Relaxed structures: Fm-3m Al(110) on R-3m TlBiTe2(01-12)

10 cells of Al(110) on 3 of TlBiTe2(01-12), with [3-32] along [20-2-1]; the film is strained by +1.4% and −1.3% in the plane and +0.2% along its normal. The learned potential PET-MAD placed the film on the substrate, for up to three pairs of terminations. DFT then relaxed up to 6 Å on each side of the interface, with the rest of the substrate held and the rest of the film rigid, and the same atoms of each slab alone.

The interface (90 Al, 18 Bi, 36 Te and 18 Tl atoms), relaxed in r2SCAN+rVV10:
162
Lattice="4.5315 8.2297 0 -9.063 8.2297 0 0 0 48" pbc="T T F"
Te -6.794 7.245 6.594
Te -2.263 7.245 6.594
Te 2.269 7.245 6.594
Tl -6.8 10.133 8.17
Tl -2.269 10.133 8.17
Tl 2.263 10.133 8.17
Bi -4.523 6.322 8.389
Bi 0.008 6.322 8.389
Bi -4.523 14.552 8.389
Te -0.004 0.462 10.203
Te -4.535 8.692 10.203
Te -0.004 8.692 10.203
Te -2.264 4.844 10.293
Te 2.267 4.844 10.293
Te -2.264 13.073 10.293
Tl 0 3.239 12.087
Bi -6.797 7.354 12.087
Bi -2.266 7.354 12.087
Bi 2.266 7.354 12.087
Tl -4.532 11.469 12.087
Tl 0 11.469 12.087
Te -4.532 6.093 13.889
Te 0 6.093 13.889
Te -4.532 14.322 13.889
Te -6.797 9.863 14.005
Te -2.266 9.863 14.005
Te 2.266 9.863 14.005
Bi 0 0.372 15.807
Tl -2.266 4.487 15.807
Tl 2.266 4.487 15.807
Bi -4.532 8.602 15.807
Bi 0 8.602 15.807
Tl -2.266 12.717 15.807
Te -6.797 7.34 17.61
Te -2.266 7.34 17.61
Te 2.266 7.34 17.61
Te 0 2.881 17.726
Te -4.532 11.111 17.726
Te 0 11.111 17.726
Tl -4.532 5.734 19.528
Tl 0 5.734 19.528
Bi -6.797 9.849 19.528
Bi -2.266 9.849 19.528
Bi 2.266 9.849 19.528
Tl -4.532 13.964 19.528
Te 0 0.358 21.331
Te -4.532 8.588 21.331
Te 0 8.588 21.331
Te -2.266 4.129 21.446
Te 2.266 4.129 21.446
Te -2.266 12.358 21.446
Bi 0.02 2.845 23.192
Tl -2.22 6.958 23.242
Bi -0.088 11.018 23.231
Tl 2.407 6.776 23.255
Tl -6.844 6.873 23.27
Bi -4.472 11.025 23.346
Te 2.253 9.662 24.768
Te -6.769 9.722 24.971
Te -2.269 9.736 24.968
Te 0 5.255 25.275
Te -4.504 5.391 25.315
Te -4.479 13.571 25.501
Bi -2.318 3.746 26.712
Bi -6.873 12.013 26.971
Bi -2.012 12.28 27.074
Tl 2.422 7.498 27.341
Tl -6.167 7.422 27.857
Te -0.033 9.868 27.976
Te -0.046 1.856 28.094
Te -4.428 10.334 28.139
Tl -1.097 6.225 28.419
Al -1.223 13.305 30.12
Al -1.135 3.426 30.163
Al 1.138 5.129 30.164
Al -3.528 6.795 30.197
Al -8.08 8.491 30.227
Al 3.342 6.794 30.279
Al -1.251 8.494 30.278
Al 1.118 10.149 30.343
Al -3.451 11.708 30.331
Al -5.822 10.031 30.393
Al -3.469 4.345 31.552
Al -1.208 5.946 31.592
Al -5.77 7.567 31.57
Al 1.042 7.617 31.55
Al -1.207 10.909 31.646
Al -5.72 12.549 31.611
Al -3.457 14.192 31.556
Al 1.047 2.71 31.652
Al -3.492 9.228 31.659
Al 3.316 9.251 31.657
Al -1.23 3.515 33.026
Al 1.06 5.164 33.006
Al -3.488 6.773 32.999
Al 3.336 6.789 33.033
Al -7.987 8.427 33.031
Al -1.212 13.36 33.01
Al -1.213 8.396 33.051
Al -5.739 10.068 33.102
Al 1.048 10.082 33.08
Al -3.483 11.722 33.084
Al 1.04 2.68 34.425
Al -3.493 4.33 34.414
Al -1.216 5.96 34.431
Al -5.73 7.586 34.427
Al 1.058 7.604 34.407
Al -3.474 9.234 34.43
Al 3.34 9.258 34.43
Al -1.211 10.902 34.434
Al -5.746 12.552 34.42
Al -3.472 14.197 34.42
Al -1.21 3.494 35.838
Al 1.056 5.14 35.838
Al -3.476 6.786 35.838
Al 3.322 6.786 35.838
Al -8.007 8.432 35.838
Al -1.21 8.432 35.838
Al -5.741 10.078 35.838
Al 1.056 10.078 35.838
Al -3.476 11.723 35.838
Al -1.21 13.369 35.838
Al 1.055 2.67 37.277
Al -3.476 4.316 37.277
Al -1.21 5.962 37.277
Al -5.742 7.608 37.277
Al 1.055 7.608 37.277
Al -3.476 9.254 37.277
Al 3.321 9.254 37.277
Al -1.21 10.9 37.277
Al -5.742 12.546 37.277
Al -3.476 14.191 37.277
Al -1.21 3.492 38.649
Al 1.056 5.138 38.649
Al -3.475 6.784 38.649
Al 3.322 6.784 38.649
Al -8.007 8.43 38.649
Al -1.21 8.43 38.649
Al -5.741 10.076 38.649
Al 1.056 10.076 38.649
Al -3.475 11.722 38.649
Al -1.21 13.368 38.649
Al 1.051 2.665 40.117
Al -3.481 4.311 40.117
Al -1.215 5.957 40.117
Al -5.747 7.602 40.117
Al 1.051 7.602 40.117
Al -3.481 9.248 40.117
Al 3.316 9.248 40.117
Al -1.215 10.894 40.117
Al -5.747 12.54 40.117
Al -3.481 14.186 40.117
Al -1.214 3.486 41.433
Al 1.052 5.132 41.433
Al -3.48 6.778 41.433
Al 3.317 6.778 41.433
Al -8.011 8.424 41.433
Al -1.214 8.424 41.433
Al -5.746 10.07 41.433
Al 1.051 10.07 41.433
Al -3.48 11.716 41.433
Al -1.214 13.362 41.433

The slab of R-3m TlBiTe2(01-12) alone (18 Bi, 36 Te and 18 Tl atoms), relaxed in r2SCAN+rVV10:
72
Lattice="4.5315 8.2297 0 -9.063 8.2297 0 0 0 35.84" pbc="T T F"
Te -6.794 7.245 6.996
Te -2.263 7.245 6.996
Te 2.269 7.245 6.996
Tl -6.8 10.133 8.572
Tl -2.269 10.133 8.572
Tl 2.263 10.133 8.572
Bi -4.523 6.322 8.791
Bi 0.008 6.322 8.791
Bi -4.523 14.552 8.791
Te -0.004 0.462 10.605
Te -4.535 8.692 10.605
Te -0.004 8.692 10.605
Te -2.264 4.844 10.695
Te 2.267 4.844 10.695
Te -2.264 13.073 10.695
Tl 0 3.239 12.489
Bi -6.797 7.354 12.489
Bi -2.266 7.354 12.489
Bi 2.266 7.354 12.489
Tl -4.532 11.469 12.489
Tl 0 11.469 12.489
Te -4.532 6.093 14.291
Te 0 6.093 14.291
Te -4.532 14.322 14.291
Te -6.797 9.863 14.407
Te -2.266 9.863 14.407
Te 2.266 9.863 14.407
Bi 0 0.372 16.21
Tl -2.266 4.487 16.21
Tl 2.266 4.487 16.21
Bi -4.532 8.602 16.21
Bi 0 8.602 16.21
Tl -2.266 12.717 16.21
Te -6.797 7.34 18.012
Te -2.266 7.34 18.012
Te 2.266 7.34 18.012
Te 0 2.881 18.128
Te -4.532 11.111 18.128
Te 0 11.111 18.128
Tl -4.532 5.734 19.93
Tl 0 5.734 19.93
Bi -6.797 9.849 19.93
Bi -2.266 9.849 19.93
Bi 2.266 9.849 19.93
Tl -4.532 13.964 19.93
Te 0 0.358 21.733
Te -4.532 8.588 21.733
Te 0 8.588 21.733
Te -2.266 4.129 21.849
Te 2.266 4.129 21.849
Te -2.266 12.358 21.849
Bi 0.003 2.891 23.638
Bi -4.526 11.121 23.639
Bi 0.004 11.121 23.639
Tl -6.798 6.678 23.828
Tl -2.267 6.677 23.83
Tl 2.266 6.678 23.829
Te -6.796 9.675 25.241
Te -2.264 9.673 25.243
Te 2.268 9.674 25.242
Te -4.538 5.211 25.849
Te -0.003 5.209 25.849
Te -4.535 13.442 25.851
Bi -2.273 3.331 27.459
Bi -6.803 11.56 27.459
Bi -2.27 11.559 27.464
Tl -6.804 7.575 27.791
Tl -2.279 7.58 27.795
Tl 2.263 7.574 27.789
Te -0.008 1.807 28.84
Te -4.537 10.031 28.841
Te -0.005 10.034 28.844

The strained slab of Fm-3m Al(110) alone (90 Al atoms), relaxed in r2SCAN+rVV10:
90
Lattice="4.5315 8.2297 0 -9.063 8.2297 0 0 0 25.6" pbc="T T F"
Al -1.197 3.493 7.198
Al 1.068 5.139 7.198
Al -3.463 6.785 7.198
Al 3.334 6.785 7.198
Al -7.995 8.431 7.198
Al -1.197 8.431 7.198
Al -5.728 10.077 7.198
Al 1.069 10.077 7.198
Al -3.463 11.723 7.198
Al -1.197 13.369 7.198
Al 1.069 2.671 8.536
Al -3.462 4.317 8.536
Al -1.197 5.963 8.536
Al -5.728 7.609 8.536
Al 1.069 7.609 8.536
Al -3.462 9.255 8.536
Al 3.335 9.255 8.536
Al -1.197 10.901 8.536
Al -5.728 12.547 8.536
Al -3.462 14.193 8.536
Al -1.197 3.494 9.969
Al 1.069 5.14 9.969
Al -3.462 6.786 9.969
Al 3.335 6.786 9.969
Al -7.994 8.432 9.969
Al -1.197 8.432 9.969
Al -5.728 10.078 9.969
Al 1.069 10.078 9.969
Al -3.462 11.724 9.969
Al -1.197 13.37 9.969
Al 1.07 2.672 11.363
Al -3.461 4.319 11.363
Al -1.196 5.965 11.363
Al -5.727 7.611 11.363
Al 1.07 7.611 11.363
Al -3.461 9.256 11.363
Al 3.336 9.256 11.363
Al -1.195 10.902 11.363
Al -5.727 12.548 11.363
Al -3.461 14.194 11.363
Al -1.194 3.497 12.794
Al 1.071 5.143 12.794
Al -3.46 6.789 12.794
Al 3.337 6.789 12.794
Al -7.992 8.435 12.794
Al -1.194 8.435 12.794
Al -5.726 10.081 12.794
Al 1.071 10.081 12.794
Al -3.46 11.726 12.794
Al -1.194 13.373 12.794
Al 1.071 2.673 14.232
Al -3.461 4.319 14.232
Al -1.195 5.965 14.232
Al -5.726 7.611 14.232
Al 1.071 7.611 14.232
Al -3.461 9.257 14.232
Al 3.337 9.257 14.232
Al -1.195 10.903 14.232
Al -5.726 12.549 14.232
Al -3.461 14.195 14.232
Al -1.194 3.495 15.605
Al 1.072 5.141 15.605
Al -3.46 6.787 15.605
Al 3.337 6.787 15.605
Al -7.991 8.433 15.605
Al -1.194 8.433 15.605
Al -5.726 10.079 15.605
Al 1.071 10.079 15.605
Al -3.46 11.725 15.605
Al -1.194 13.371 15.605
Al 1.066 2.668 17.072
Al -3.465 4.314 17.072
Al -1.2 5.96 17.072
Al -5.731 7.606 17.072
Al 1.066 7.606 17.072
Al -3.465 9.252 17.072
Al 3.332 9.252 17.072
Al -1.2 10.897 17.072
Al -5.731 12.543 17.072
Al -3.465 14.189 17.072
Al -1.199 3.49 18.388
Al 1.067 5.136 18.388
Al -3.464 6.782 18.388
Al 3.333 6.782 18.388
Al -7.996 8.427 18.388
Al -1.199 8.427 18.388
Al -5.73 10.073 18.388
Al 1.067 10.073 18.388
Al -3.465 11.719 18.388
Al -1.199 13.365 18.388
